Relaxed structures from a DFT study of Si on Hf's site next to Si on Hf's site in HfO2 (Pca21)

They can include metastable forms and reference structures, such as a clean host or a free molecule. Learned potentials proposed many of the starting structures, and made any amorphous part.

A periodic cell (Hf46O96Si2, charge -2), relaxed in r2SCAN:
144
Lattice="-5.2462 -10.0603 5.0588 -5.2462 5.0301 -10.1176 5.2462 -5.0301 -10.1176" pbc="T T T"
Hf -0.168 -1.177 -17.714
O -1.402 -4.846 -16.455
O -1.334 0.256 -16.421
O -0.708 -2.157 -15.893
O -3.293 -2.942 -15.768
Hf -2.466 -6.194 -15.179
Hf 0.179 -3.864 -15.207
Hf -2.449 -1.129 -15.214
O -3.709 0.088 -14.038
O -3.851 -5.212 -13.897
O -1.234 -4.811 -13.931
O -1.163 0.175 -13.887
O -1.931 -7.18 -13.366
O 0.694 -2.864 -13.386
O -4.532 -7.887 -13.348
O -1.98 -2.126 -13.312
O -4.644 -2.937 -13.209
Hf -0.173 -6.172 -12.677
Hf 2.444 -3.88 -12.675
Hf -2.787 -8.876 -12.632
Hf -5.429 -6.21 -12.635
Hf -2.778 -3.844 -12.625
Hf -0.142 -1.189 -12.643
Hf -2.654 1.147 -12.536
O -4.009 -10.265 -11.381
O -1.406 -9.848 -11.364
O -4.016 -5.245 -11.367
O 1.222 -5.221 -11.415
O -1.4 -4.841 -11.414
O 3.852 -4.834 -11.389
O -3.844 -0.199 -11.335
O -1.293 0.199 -11.35
O -5.913 -2.178 -10.96
O -0.701 -7.184 -10.854
O 1.934 -2.867 -10.869
O -0.704 -2.181 -10.857
O -3.311 -7.902 -10.818
O -5.897 -7.155 -10.771
O -3.303 -2.921 -10.765
O -3.248 2.171 -10.723
Hf -5.041 1.149 -10.198
Hf -2.451 -11.232 -10.12
Hf -5.062 -8.888 -10.119
Hf 0.149 -8.845 -10.07
Hf -2.431 -6.203 -10.11
Hf 2.782 -6.184 -10.085
Hf -5.056 -3.915 -10.092
Hf 0.177 -3.868 -10.137
Hf -2.44 -1.177 -10.117
O 1.36 -5.211 -8.901
O -1.225 -4.823 -8.898
O -6.447 0.195 -8.867
O -3.813 -10.243 -8.847
O -1.21 -9.887 -8.837
O -3.857 -5.25 -8.838
O -6.477 -4.836 -8.829
O 4.028 -4.841 -8.845
O -3.862 -0.215 -8.849
O -1.22 0.185 -8.831
O -1.904 -7.243 -8.351
O 0.704 -2.848 -8.374
O -1.925 -12.235 -8.298
O -4.569 -7.902 -8.259
O -7.259 -7.187 -8.273
O -4.58 -2.876 -8.316
O -7.165 -2.179 -8.35
O -1.947 -2.172 -8.282
O -4.554 2.159 -8.294
O 0.674 -7.915 -8.223
O 3.29 -7.177 -8.247
Hf -0.173 -11.25 -7.591
Hf -2.784 -8.88 -7.577
Hf 2.449 -8.866 -7.557
Hf -5.44 -6.209 -7.569
Hf -8.053 -3.874 -7.599
Hf -2.799 -3.865 -7.578
Hf -5.415 -1.165 -7.606
Hf -2.8 1.16 -7.607
Hf -0.156 -6.145 -7.522
Hf 2.383 -3.859 -7.516
Hf -0.201 -1.269 -7.478
O -1.574 -5.035 -6.475
O 1.414 -5.443 -6.445
O -3.999 -10.268 -6.314
O 1.216 -10.28 -6.324
O -1.39 -9.869 -6.314
O -9.283 -5.227 -6.303
O -4.107 -5.221 -6.305
O -6.681 -4.834 -6.308
O -4.023 -0.2 -6.339
O -1.422 0.294 -6.299
O 1.971 -2.736 -5.93
O -0.687 -12.228 -5.776
O -3.306 -7.886 -5.755
O -5.942 -7.206 -5.755
O -8.567 -2.867 -5.774
O -3.356 -2.879 -5.767
O -5.966 -2.16 -5.778
O -0.759 -2.064 -5.769
O -3.33 2.175 -5.77
O -0.682 -7.2 -5.684
Hf 0.159 -8.919 -5.07
Hf -2.46 -6.156 -5.072
Hf -5.101 -3.846 -5.061
Hf -2.398 -1.211 -5.064
Hf 0.162 -13.921 -5.039
Hf -2.449 -11.259 -5.042
Hf -5.046 -8.908 -5.025
Hf -7.695 -6.184 -5.021
O -1.421 -4.552 -3.964
O -3.82 -10.25 -3.789
O -1.229 -9.856 -3.782
O -9.083 -5.209 -3.778
O -3.88 -5.247 -3.772
O -6.471 -4.817 -3.771
O -3.876 -0.183 -3.814
O -1.227 0.203 -3.771
O -1.879 -12.247 -3.274
Si 0.032 -4.76 -3.26
O -4.523 -7.879 -3.223
O -7.16 -7.172 -3.192
O -4.576 -2.856 -3.244
O -1.882 -7.181 -3.149
O -1.984 -2.075 -3.114
O 0.445 -3.251 -2.631
Hf -2.842 -8.937 -2.5
Hf -5.419 -6.189 -2.509
Hf -2.855 -3.831 -2.514
Hf -0.226 -1.199 -2.455
Si -0.396 -6.826 -2.446
O -4.041 -10.189 -1.257
O -1.408 -9.863 -1.257
O -4.056 -5.186 -1.239
O -1.464 -4.732 -1.235
O -3.317 -7.862 -0.692
O -5.924 -7.161 -0.672
O -3.359 -2.834 -0.654
O -0.685 -2.09 -0.567
Hf -2.491 -11.266 -0.014
Hf -5.105 -8.887 0.01
Hf -2.468 -6.135 -0.009
O -3.899 -10.342 1.294
O -3.829 -5.218 1.275
O -4.545 -7.916 1.832
